Relaxed structures: amorphous SiO2/HfO2 with an oxide layer of 75% Te and 25% Al

Each slab has the added oxide between SiO2 below and HfO2 above. Learned potentials melted, quenched and relaxed it. DFT then relaxed only its middle, for up to 12 steps.

A slab (Al2Hf24O111Si24Te6), relaxed in r2SCAN:
167
Lattice="10.5 0 0 0 10.5 0 0 0 30" pbc="T T F"
O 7.79 6.24 5.435
O 10.41 6.859 5.426
O 4.939 6.402 5.487
O 6.233 4.165 5.66
O 9.533 4.225 5.766
O 2.525 7.428 5.81
O 0.733 9.463 5.797
O 2.498 0.951 5.975
Si 6.339 5.727 5.99
Si 9.263 5.832 6.018
O 10.414 1.648 6.082
O 7.831 2.153 6.057
Si 0.988 7.881 6.146
O 5.089 1.95 6.219
Si 1.001 0.464 6.423
Si 6.422 2.822 6.528
Si 9.294 2.764 6.491
Si 3.802 6.824 6.602
Si 3.625 1.691 6.887
O 2.949 3.075 7.374
O 3.467 5.588 7.636
O 6.349 5.993 7.597
O 9.305 6.053 7.642
O 4.55 7.909 7.567
O 0.857 7.606 7.748
O 0.977 0.293 8.029
O 1.061 4.887 7.985
O 3.947 0.714 8.12
O 9.174 3.035 8.115
O 6.599 3.22 8.115
O 7.126 8.416 8.072
Si 2.572 4.368 8.248
Si 5.906 7.375 8.302
Si 0.24 6.236 8.378
O 9.079 9.995 8.761
O 6.504 0.295 8.865
Si 7.905 3.385 9.092
Si 7.565 9.588 9.091
Si 0.055 10.428 9.267
Si 4.958 0.524 9.394
O 2.754 4.087 9.834
O 5.673 7.047 9.845
O 7.986 4.781 9.933
O -0.001 6.511 9.925
O 0.78 9.256 10.108
O 4.436 9.652 10.106
O 0.02 1.232 10.2
O 7.961 2.25 10.245
O 4.962 1.633 10.621
O 7.428 8.879 10.59
Si 6.46 7.659 11.108
Si 2.324 4.089 11.42
Si 8.022 5.11 11.542
Si 0.218 6.346 11.509
Si 0.381 1.531 11.743
O 1.523 5.468 11.726
Si 1.164 9.109 11.662
Si 4.192 9.275 11.664
O 1.421 2.755 11.751
Si 8.001 2.254 11.861
O 7.15 6.427 11.871
O 2.711 8.698 11.88
O 9.487 5.498 12.093
O 5.305 8.183 12.106
Si 5.311 1.365 12.243
O 0.328 7.821 12.216
O 6.938 1.137 12.329
O 7.569 3.764 12.325
O 0.898 0.076 12.354
O 3.527 4.188 12.43
O 9.473 1.913 12.461
O 4.457 0.039 12.602
O 5.036 2.352 13.443
Al 4.138 3.71 13.97
O 5.142 5.05 14.543
Te 4.522 6.796 14.477
O 1.494 1.599 14.729
O 6.067 7.548 15.197
O 2.638 9.773 15.344
Te 0.822 10.29 15.337
O 3.213 3.469 15.444
O 6.7 10.228 15.557
Te 6.519 1.589 15.941
O 3.492 6.852 16.056
Te 1.702 2.749 16.287
Te 9.795 7.033 16.631
O 0.8 8.71 16.736
O 0.596 0.85 16.892
Te 6.567 8.72 16.863
O 4.983 1.462 16.964
O 8.311 5.898 17.031
O 0.783 5.97 17.043
Hf 2.854 8.533 16.982
O 7.886 1.609 17.178
O 4.769 9.113 17.161
O 2.548 2.015 17.896
O 9.631 7.467 18.523
O 6.796 9.808 18.575
O 2.838 7.347 18.698
O 6.183 7.275 18.663
O 2.687 10.018 18.668
O 6.181 4.737 18.842
Hf 4.322 1.09 18.878
O 9.833 2.125 18.857
O 9.758 10.126 18.933
Hf 0.931 0.876 19.029
Hf 8.114 0.977 19.144
O 2.795 4.813 19.078
O 9.807 4.964 19.093
Hf 1.108 5.996 19.131
Hf 7.928 5.98 19.065
O 6.175 1.701 19.314
Hf 4.521 6.011 19.259
O 4.057 2.572 20.171
Hf 6.303 8.737 20.297
Hf 9.729 8.733 20.327
Hf 2.788 8.768 20.342
O 1.275 2.413 20.352
Hf 6.209 3.414 20.397
Hf 9.864 3.458 20.382
O 0.989 7.595 20.41
O 8.016 7.558 20.448
O 8.089 2.402 20.613
Al 2.622 3.621 20.552
O 4.523 7.592 20.574
O 4.539 10.155 20.558
O 7.911 4.848 20.795
O 1.088 10.136 20.766
O 7.98 10.098 20.824
O 1.1 4.833 20.872
O 4.642 4.917 20.89
O 2.782 3.724 22.457
O 6.28 3.722 22.457
O 9.78 3.723 22.458
O 2.779 8.973 22.458
O 6.281 8.973 22.46
O 9.78 8.973 22.46
O 2.784 6.248 22.65
O 2.782 0.998 22.653
O 6.283 0.997 22.652
O 9.78 0.997 22.657
O 6.28 6.248 22.653
O 9.781 6.246 22.656
Hf 1.032 5.134 22.941
Hf 4.531 5.134 22.942
Hf 8.03 5.135 22.942
Hf 1.031 10.383 22.944
Hf 4.531 10.385 22.942
Hf 8.031 10.384 22.946
Hf 2.782 2.47 24.04
Hf 6.282 2.469 24.04
Hf 9.781 2.469 24.042
Hf 2.783 7.718 24.04
Hf 6.281 7.719 24.042
Hf 9.782 7.719 24.043
O 1.032 3.76 24.411
O 4.531 3.762 24.413
O 8.027 3.761 24.412
O 1.031 9.009 24.415
O 4.527 9.012 24.412
O 8.031 9.011 24.418
O 1.032 1.321 24.467
O 4.532 1.322 24.466
O 8.03 1.321 24.471
O 1.034 6.569 24.466
O 4.532 6.571 24.469
O 8.03 6.572 24.466

A slab (Al2Hf24O111Si24Te6), relaxed in r2SCAN:
167
Lattice="10.5 0 0 0 10.5 0 0 0 30" pbc="T T F"
O 7.074 5.351 5.447
O 8.519 3.264 5.518
O 4.987 6.878 5.607
O 9.658 9.838 5.639
O 0.181 1.954 5.786
O 0.359 4.674 5.799
O 10.15 7.222 5.81
O 5.812 2.971 5.885
O 3.707 4.437 5.922
O 2.232 6.563 5.877
O 7.643 7.976 5.888
Si 7.146 3.866 6.116
Si 6.57 6.749 6.097
Si 9.993 3.36 6.21
Si 3.713 6.039 6.27
Si 9.18 8.419 6.314
Si 0.029 0.477 6.438
Si 0.732 6.16 6.378
O 3.584 1.677 6.53
Si 4.358 3.107 6.619
O 1.559 10.446 6.646
Si 2.772 0.63 7.489
O 7.267 3.893 7.74
O 6.54 6.491 7.686
O 9.819 3.483 7.821
O 9.779 0.637 7.883
O 3.912 6.239 7.874
O 9.44 8.628 7.933
O 0.684 6.24 8.008
O 3.672 9.899 8.09
O 4.418 3.445 8.189
O 2.139 1.494 8.717
Si 8.556 4.02 8.695
Si 5.299 6.483 8.698
O 8.817 5.601 9.018
Si 9.726 9.904 8.959
O 5.228 7.991 9.248
Si 3.933 8.944 9.349
Si 10.342 6.091 9.384
O 2.637 8.047 9.654
Si 4.636 3.914 9.756
O 5.411 5.351 9.788
O 0.619 10.067 9.757
O 8.282 3.069 9.959
O 8.482 9.911 10.001
Si 1.333 1.032 10.066
O 0.154 2.099 10.346
O 3.132 4.066 10.342
O 0.229 7.379 10.317
O 0.261 4.928 10.455
O 4.255 9.881 10.588
Si 1.746 7.605 10.914
O 5.516 3.303 11.033
Si 9.269 2.448 11.079
O 2.24 0.873 11.359
Si 8.02 10.292 11.512
O 2.434 6.278 11.574
O 6.445 0.118 11.672
Si 2.784 4.702 11.796
O 8.737 1.182 11.889
Si 5.093 9.796 11.937
Si 0.083 4.652 12.043
O 1.755 8.696 12.095
O 9.424 3.574 12.223
O 5.501 8.28 12.36
O 1.5 3.998 12.492
Si 5.55 4.109 12.491
O 6.143 5.66 12.607
O 8.404 9.189 12.621
O 3.974 4.376 12.83
O 4.112 0.007 13.03
O 10.325 5.873 13.104
Te 2.164 10.257 13.088
Si 5.823 7.062 13.407
O 6.294 3.234 13.643
O 7.267 7.416 14.189
O 4.644 7.008 14.473
Te 7.724 9.306 14.49
O 2.616 9.173 14.596
Te 0.359 5.443 14.921
O 1.942 6.396 14.924
O 8.856 3.984 14.986
O 9.428 9.68 15.038
Te 7.075 4.327 15.22
Al 3.171 7.626 15.192
O 1.834 1.68 15.424
O 9.843 6.795 15.675
Te 3.705 1.571 15.908
Te 0.046 1.112 16.02
O 6.784 3.066 16.647
O 7.542 8.511 16.594
O 3.687 3.266 16.693
Al 8.461 6.99 16.695
O 3.357 7.996 16.907
O 0.66 10.191 17.021
O 7.599 5.546 17.096
O 3.581 0.505 17.394
O 0.013 2.345 17.473
O 9.184 7.534 18.277
Hf 3.98 9.074 18.323
Hf 7.14 3.996 18.446
O 1.997 5.097 18.497
O 5.424 5.203 18.48
O 5.635 7.845 18.525
O 5.841 10.332 18.462
Hf 3.804 3.971 18.58
Hf 7.327 8.917 18.616
O 9.016 10.216 18.582
Hf 0.178 9.059 18.665
O 9.217 4.564 18.79
Hf 0.536 3.646 18.946
O 2.102 9.59 19.032
O 2.443 2.572 19.218
O 5.271 2.767 19.179
O 7.653 2.236 19.532
Hf 5.782 1.067 20.001
Hf 9.113 6.226 19.998
Hf 5.579 6.489 20.014
O 0.459 7.446 19.953
O 3.685 7.591 19.963
Hf 2.027 0.835 20.085
Hf 9.059 1.014 20.118
Hf 2.136 6.349 20.128
O 0.213 2.166 20.246
O 7.475 7.523 20.16
O 7.268 5.039 20.438
O 3.938 0.179 20.476
O 3.806 5.018 20.531
O 0.244 10.166 20.506
O 0.418 4.98 20.601
O 7.367 10.29 20.582
O 2.094 0.948 22.187
O 5.599 0.944 22.186
O 9.096 0.947 22.19
O 2.093 6.198 22.188
O 5.598 6.195 22.184
O 9.099 6.196 22.184
O 2.097 3.669 22.383
O 5.597 3.667 22.377
O 9.098 3.667 22.385
O 2.096 8.92 22.386
O 5.598 8.916 22.38
O 9.096 8.919 22.38
Hf 0.347 4.784 22.672
Hf 3.847 4.783 22.668
Hf 7.348 4.782 22.666
Hf 0.345 10.034 22.672
Hf 3.848 10.032 22.669
Hf 7.347 10.034 22.671
Hf 2.097 2.196 23.772
Hf 5.597 2.197 23.77
Hf 9.096 2.196 23.776
Hf 2.096 7.447 23.773
Hf 5.597 7.445 23.77
Hf 9.096 7.445 23.77
O 0.346 0.902 24.147
O 3.846 0.9 24.141
O 7.347 0.901 24.146
O 3.849 6.149 24.142
O 0.345 6.151 24.147
O 7.348 6.151 24.14
O 0.347 3.344 24.2
O 3.848 3.342 24.195
O 7.343 3.344 24.197
O 0.344 8.594 24.198
O 3.848 8.591 24.196
O 7.346 8.593 24.197

A slab (Al2Hf24O111Si24Te6), relaxed in r2SCAN:
167
Lattice="10.5 0 0 0 10.5 0 0 0 30" pbc="T T F"
O 1.726 0.815 5.421
O 8.563 4.352 5.475
O 9.904 9.843 5.543
O 4.494 1.259 5.62
O 8.873 7.211 5.554
O 7.326 1.817 5.745
O 9.898 2.016 5.779
O 2.766 3.223 5.803
O 5.592 3.574 6.026
Si 0.227 0.651 6.083
Si 2.967 1.622 6.114
Si 8.208 5.837 6.131
O 6.58 5.995 6.084
Si 8.563 2.838 6.161
Si 5.797 2.002 6.288
O 1.761 5.754 6.307
Si 9.53 8.482 6.37
Si 2.728 4.519 6.756
Si 5.654 4.928 6.892
O 0.451 7.987 6.924
O 4.114 5.325 7.018
Si 1.43 6.865 7.458
O 8.553 8.902 7.583
O 0.432 0.506 7.699
O 2.876 1.287 7.708
O 8.64 5.703 7.702
O 8.455 3.114 7.774
O 5.712 1.647 7.859
O 2.737 7.598 8.088
O 2.188 3.916 8.171
O 6.353 4.644 8.338
O 4.334 9.817 8.432
Si 7.969 4.474 8.549
Si 1.719 0.686 8.683
O 0.811 6.047 8.71
Si 5.408 0.448 8.901
O 6.681 10.021 9.001
Si 3.229 8.801 9.052
Si 8.082 9.222 9.081
O 1.93 9.718 9.288
Si 1.498 4.782 9.401
O 7.428 7.783 9.785
O 1.762 1.661 9.993
O 8.345 4.287 10.039
O 9.362 9.457 10.053
O 5.208 1.142 10.343
O 0.386 3.988 10.26
O 2.406 5.559 10.512
O 3.787 8.312 10.469
Si 7.236 7.312 11.335
O 0.655 7.68 11.307
Si 2.26 1.882 11.535
Si 7.739 4.243 11.511
Si 9.861 8.723 11.473
Si 5.25 2.127 11.63
O 6.443 3.264 11.583
O 3.706 2.678 11.664
Si 1.696 6.459 11.71
O 7.245 5.739 11.771
Si 0.185 3.964 11.886
O 5.787 7.72 11.975
Si 4.199 8.034 12.002
O 8.553 7.922 12.064
O 2.444 0.447 12.211
O 1.104 2.708 12.347
O 9.101 3.802 12.332
O 0.782 5.353 12.512
O 3.042 6.963 12.499
O 10.14 9.936 12.466
O 5.667 1.269 12.954
O 4.089 9.211 13.105
Si 2.852 10.149 13.566
O 1.595 9.192 14
O 7.944 0.214 14.445
Te 10.499 10.195 14.429
Te 6.555 1.867 14.591
O 3.071 0.663 14.775
O 9.412 8.618 14.841
O 4.996 2.868 15.145
Te 7.566 9.092 15.339
O 5.737 0.533 15.665
Te 3.391 6.441 15.679
Al 4.167 1.475 15.845
O 1.601 6.958 15.914
O 4.357 7.939 16.239
O 0.504 9.938 16.383
O 0.904 2.158 16.51
Te 9.959 3.309 16.655
O 7.968 9.473 17.084
Al 1.654 0.581 17.217
O 8.681 2.052 17.193
O 3.555 5.489 17.245
O 3.335 1.388 17.35
Hf 0.631 7.973 17.395
O 2.46 9.336 17.634
O 9.376 7.066 17.837
Te 4.267 9.191 18.079
O 9.902 4.172 18.332
O 1.562 6.851 18.804
O 6.651 0.782 18.891
O 1.373 0.972 18.898
O 6.992 7.224 18.936
O 4.433 3.73 19.013
O 1.97 3.804 19.138
Hf 8.416 8.871 19.057
O 0.056 9.055 19.051
O 7.341 3.941 19.163
Hf 3.142 5.481 19.244
Hf 8.191 2.006 19.251
Hf 8.481 5.737 19.29
O 4.216 7.713 19.288
Hf 3.171 2.103 19.396
O 4.041 10.456 19.63
O 8.936 0.123 19.948
O 9.844 2.293 20.427
O 9.062 7.602 20.427
Hf 0.42 0.315 20.487
Hf 5.767 3.863 20.537
Hf 5.758 0.505 20.622
Hf 0.593 3.807 20.589
O 9.919 5.405 20.596
Hf 5.846 7.225 20.58
Hf 0.576 7.36 20.574
O 4.605 5.605 20.665
O 4.564 2.143 20.885
O 6.684 9.121 20.872
O 7.11 5.643 21.042
O 1.904 5.665 21.047
O 1.848 2.041 21.086
O 7.083 2.139 21.071
O 1.509 9.118 21.119
O 0.614 0.36 22.718
O 5.863 0.362 22.724
O 0.616 3.861 22.717
O 5.866 3.861 22.723
O 0.614 7.362 22.718
O 5.864 7.363 22.723
O 3.142 0.362 22.918
O 8.391 0.363 22.921
O 3.145 3.862 22.917
O 8.393 3.862 22.92
O 3.143 7.361 22.917
O 8.391 7.365 22.921
Hf 2.031 2.112 23.201
Hf 7.28 2.113 23.209
Hf 2.032 5.61 23.202
Hf 7.282 5.612 23.207
Hf 2.03 9.111 23.202
Hf 7.278 9.113 23.21
Hf 4.614 0.361 24.308
Hf 9.867 0.361 24.305
Hf 4.617 3.86 24.307
Hf 9.869 3.861 24.305
Hf 4.614 7.36 24.308
Hf 9.867 7.362 24.305
O 0.662 2.112 24.673
O 3.469 2.112 24.73
O 5.911 2.111 24.68
O 8.722 2.113 24.733
O 0.663 5.609 24.673
O 3.47 5.612 24.731
O 5.911 5.611 24.677
O 8.723 5.614 24.733
O 0.662 9.112 24.676
O 3.469 9.111 24.729
O 5.91 9.111 24.683
O 8.722 9.114 24.734

A slab (Al2Hf24O111Si24Te6), relaxed in r2SCAN:
167
Lattice="10.5 0 0 0 10.5 0 0 0 30" pbc="T T F"
O 0.976 9.902 5.448
O 9.453 1.031 5.456
O 2.692 1.472 5.468
O 3.424 9.337 5.641
O 3.265 4.152 5.69
O 4.354 6.725 5.714
O 9.105 8.671 5.654
O 8.498 3.562 5.837
Si 9.963 10.041 5.967
O 0.69 3.065 6.086
O 5.934 4.643 6.126
Si 2.359 10.477 6.063
Si 2.338 2.895 6.218
O 8.193 6.123 6.181
Si 9.647 2.476 6.251
Si 4.397 5.188 6.329
Si 4.208 8.184 6.461
Si 7.524 4.675 6.566
O 5.645 8.907 6.739
Si 8.807 7.499 6.787
O 9.979 10.101 7.589
O 2.252 0.192 7.695
O 10.143 7.243 7.651
O 9.347 2.107 7.814
O 2.799 2.696 7.775
O 3.351 7.867 7.814
O 7.481 0.161 7.941
O 3.961 5.355 7.897
O 7.769 8.031 7.894
Si 6.704 9.219 7.924
O 7.533 4.379 8.152
Si 9.003 0.622 8.371
Si 2.952 1.328 8.639
Si 3.072 6.487 8.649
O 1.5 6.109 8.783
O 4.458 0.77 8.903
Si 10.456 6.508 9.043
O 5.856 9.032 9.259
O 9.634 5.168 9.354
Si 8.117 4.632 9.658
O 9.032 0.593 9.96
Si 5.146 10.27 9.994
O 2.29 1.663 10.079
O 3.547 6.866 10.173
O 10.046 7.523 10.25
O 7.096 5.634 10.341
O 8.381 3.365 10.693
O 6.385 0.449 10.801
O 3.99 9.519 10.866
Si 7.96 0.253 11.136
Si 4.079 7.909 11.302
Si 2.641 1.988 11.613
Si 9.271 7.91 11.617
O 8.353 9.25 11.55
O 5.571 7.651 11.747
Al 6.703 6.342 11.871
O 4.213 1.639 11.967
Si 8.704 2.851 12.207
O 8.305 1.275 12.325
O 2.224 3.367 12.34
O 8.36 6.84 12.384
O 10.258 2.908 12.641
O 3.042 7.883 12.582
O 0.078 8.297 12.559
O 1.73 1.098 12.664
O 5.983 5.336 13.083
O 7.963 3.67 13.348
Te 4.225 0.369 13.443
Si 1.126 2.573 13.478
Te 0.848 5.625 13.641
Te 10.416 9.731 13.821
O 5.999 0.506 14.057
Si 6.771 4.447 14.143
Si 2.779 8.004 14.166
O 1.233 3.986 14.502
O 1.619 9.133 14.531
O 2.261 6.522 14.64
O 5.834 3.317 14.84
O 10.062 6.115 14.812
O 9.215 8.835 14.85
O 3.757 1.479 14.886
O 0.797 1.606 14.868
O 4.069 8.556 14.963
O 7.436 5.329 15.314
Hf 8.317 7.085 15.516
O 6.597 8.114 15.657
Hf 5.846 1.611 15.763
Si 5.167 8.521 16.21
O 7.732 1.777 16.421
Te 3.287 3.983 16.425
Te 1.603 0.941 16.555
O 10.386 0.151 16.827
O 5.204 10.091 16.859
O 1.852 2.876 16.993
O 4.573 2.697 17.084
O 4.521 7.452 17.233
O 9 7.101 17.304
Te 9.031 2.598 17.486
O 3.405 4.752 18.118
O 7.963 3.792 18.417
O 1.235 1.033 18.62
O 0.668 5.389 18.669
O 1.007 8.667 18.671
Al 10.385 10.253 18.679
O 6.282 1.617 18.794
Hf 10.173 7.068 18.844
O 6.363 8.474 18.835
O 9.066 1.242 18.91
O 5.817 5.065 19.034
Hf 5.286 10.307 18.969
Hf 4.856 3.202 19.148
Hf 4.916 6.909 19.106
O 3.884 1.21 19.499
O 9.197 9.177 19.514
O 3.944 8.974 19.68
O 3.231 6.596 20.124
O 8.629 6.58 20.087
Hf 1.887 5.018 20.18
O 3.303 3.484 20.33
Hf 7.51 4.901 20.292
Hf 2.147 8.474 20.345
Hf 2.103 1.687 20.352
Hf 7.62 1.777 20.377
Hf 7.589 8.399 20.372
O 6.543 10.309 20.718
O 6.111 3.21 20.803
O 0.899 3.268 20.799
O 8.637 3.366 20.84
O 6.184 6.828 20.845
O 0.829 6.875 20.808
O 1.193 10.307 20.837
O 2.118 1.547 22.462
O 7.368 1.547 22.464
O 2.117 5.041 22.46
O 7.367 5.043 22.465
O 2.116 8.546 22.458
O 7.365 8.544 22.463
O 4.839 1.542 22.652
O 10.09 1.55 22.659
O 4.839 5.039 22.657
O 10.088 5.045 22.656
O 4.838 8.541 22.654
O 10.088 8.546 22.658
Hf 0.707 3.298 22.947
Hf 5.957 3.291 22.945
Hf 0.702 6.795 22.942
Hf 5.953 6.791 22.946
Hf 0.704 10.297 22.944
Hf 5.955 10.292 22.945
Hf 3.372 1.541 24.046
Hf 8.62 1.546 24.049
Hf 3.368 5.039 24.046
Hf 8.62 5.043 24.049
Hf 3.366 8.54 24.043
Hf 8.617 8.544 24.048
O 2.076 3.295 24.422
O 7.325 3.295 24.422
O 2.072 6.796 24.413
O 7.322 6.798 24.421
O 2.074 10.292 24.417
O 7.323 10.295 24.42
O 4.518 3.288 24.471
O 9.768 3.297 24.475
O 4.513 6.789 24.47
O 9.764 6.793 24.471
O 4.516 10.291 24.467
O 9.765 10.296 24.47

A slab (Al2Hf24O111Si24Te6), relaxed in r2SCAN:
167
Lattice="10.5 0 0 0 10.5 0 0 0 30" pbc="T T F"
O 9.097 1.572 5.374
O 8.231 4.339 5.462
O 7.171 6.848 5.464
O 8.261 9.441 5.519
O 0.413 10.182 5.763
Si 9.341 0.075 6.025
O 5.529 4.785 6.134
Si 7.1 5.345 6.144
O 3.192 10.084 6.115
Si 8.939 3.014 6.166
Si 7.196 8.347 6.152
O 5.653 8.899 6.17
O 5.599 0.946 6.348
O 2.897 3.779 6.587
O 10.487 3.394 6.677
Si 4.717 10.113 6.735
Si 1.708 10.411 6.747
O 1.726 1.472 7.185
O 7.702 2.66 7.189
Si 4.393 4.19 7.193
Si 1.526 3.075 7.251
Si 6.295 1.896 7.486
O 9.164 0.213 7.643
O 7.541 5.536 7.704
O 7.702 8.119 7.681
O 5.116 2.912 7.888
O 1.435 9.415 8.003
O 4.487 10.1 8.344
O 4.138 5.215 8.425
Si 7.386 6.855 8.648
O 6.744 0.899 8.678
O 1.603 3.578 8.784
Si 8.28 0.438 8.963
O 5.848 6.997 9.147
O 1.507 7.043 9.306
Si 1.662 8.561 9.393
Si 4.764 5.919 9.726
O 8.137 9.588 9.849
O 8.391 6.741 9.88
Si 4.41 9.993 9.933
O 8.858 1.536 10.047
O 3.055 9.196 10.145
O 0.961 1.42 10.274
Si 1.41 2.984 10.253
O 0.653 9.334 10.507
O 4.454 1.022 10.555
O 5.542 4.826 10.664
O 3.751 6.605 10.761
O 5.647 9.322 10.752
O 2.833 3.054 11.041
Si 7.191 9.501 11.15
Si 1.093 0.139 11.28
O 7.062 2.964 11.269
O 0.364 3.74 11.254
Si 8.14 1.804 11.471
Si 8.391 6.845 11.473
Si 3.513 1.718 11.641
Si 6.557 4.392 11.811
O 7.459 0.402 11.987
O 9.876 6.849 12.024
O 7.622 8.188 12.001
O 2.475 0.545 12.078
O 7.671 5.521 12.084
Si 3.241 6.638 12.279
O 0.073 0.043 12.616
O 1.772 6.017 12.559
O 9.102 2.398 12.671
Si 10.428 3.34 12.752
O 3.318 8.112 12.939
O 4.245 2.263 13.009
O 4.225 5.598 13.089
Si 0.308 6.249 13.166
O 6.112 4.037 13.383
O 10.254 4.716 13.604
O 0.989 2.435 13.659
Te 4.356 3.916 14.081
Te 0.497 0.671 14.346
O 0.195 7.143 14.471
Te 6.135 1.19 14.693
Hf 3.599 8.901 14.697
O 2.148 10.469 14.685
O 5.392 7.885 14.796
O 4.904 10.474 15.346
O 5.328 2.709 15.493
Te 6.905 7.261 15.609
O 2.597 7.755 15.824
O 7.566 1.108 15.935
Al 0.891 7.489 16.022
Te 9.616 4.362 16.379
O 7.399 8.843 16.511
O 0.041 2.775 16.666
O 0.146 8.897 16.727
O 0.354 5.779 16.779
O 6.051 6.089 16.793
Al 7.922 10.4 17.139
O 9.305 0.402 18.185
O 9.176 4.417 18.233
O 6.834 0.119 18.517
O 4.113 4.053 18.477
O 1.359 0.523 18.616
O 1.465 7.452 18.647
O 4.204 7.612 18.587
O 4.144 0.318 18.656
O 6.584 4.051 18.705
O 9.441 7.453 18.677
Hf 0.173 9.188 18.677
Hf 0.259 2.175 18.76
Te 5.287 2.494 18.805
O 1.248 4.004 18.787
Hf 5.44 5.92 18.83
O 6.678 7.58 18.864
Hf 0.194 5.864 19.012
Hf 5.328 9.24 19.115
O 9.186 2.306 20.02
Hf 2.776 0.442 20.133
Hf 8.056 0.475 20.116
Hf 2.761 4.063 20.137
Hf 8.002 4.065 20.151
Hf 2.834 7.528 20.152
Hf 8.119 7.532 20.199
O 3.988 2.327 20.277
O 3.95 5.763 20.299
O 9.222 9.351 20.272
O 9.23 5.672 20.449
O 6.642 2.219 20.493
O 1.452 9.254 20.519
O 1.456 2.21 20.561
O 6.681 5.737 20.59
O 1.456 5.793 20.637
O 3.977 9.221 20.606
O 6.694 9.35 20.686
O 2.577 0.508 22.266
O 7.829 0.516 22.272
O 2.579 4.012 22.267
O 7.83 4.006 22.272
O 2.579 7.51 22.271
O 7.829 7.51 22.271
O 0.05 0.51 22.461
O 5.301 0.512 22.462
O 0.052 4.012 22.463
O 5.302 4.01 22.465
O 0.05 7.511 22.465
O 5.303 7.51 22.466
Hf 1.166 2.261 22.747
Hf 6.419 2.261 22.758
Hf 1.167 5.762 22.753
Hf 6.416 5.759 22.755
Hf 1.167 9.261 22.751
Hf 6.416 9.262 22.753
Hf 3.83 0.509 23.851
Hf 9.082 0.51 23.856
Hf 3.829 4.008 23.854
Hf 9.082 4.009 23.856
Hf 3.831 7.509 23.855
Hf 9.081 7.51 23.855
O 2.536 2.261 24.221
O 7.787 2.263 24.235
O 2.536 5.761 24.228
O 7.787 5.762 24.228
O 2.536 9.264 24.226
O 7.786 9.264 24.226
O 4.977 2.258 24.28
O 10.23 2.259 24.276
O 4.977 5.759 24.279
O 10.228 5.76 24.279
O 4.977 9.26 24.277
O 10.228 9.261 24.279
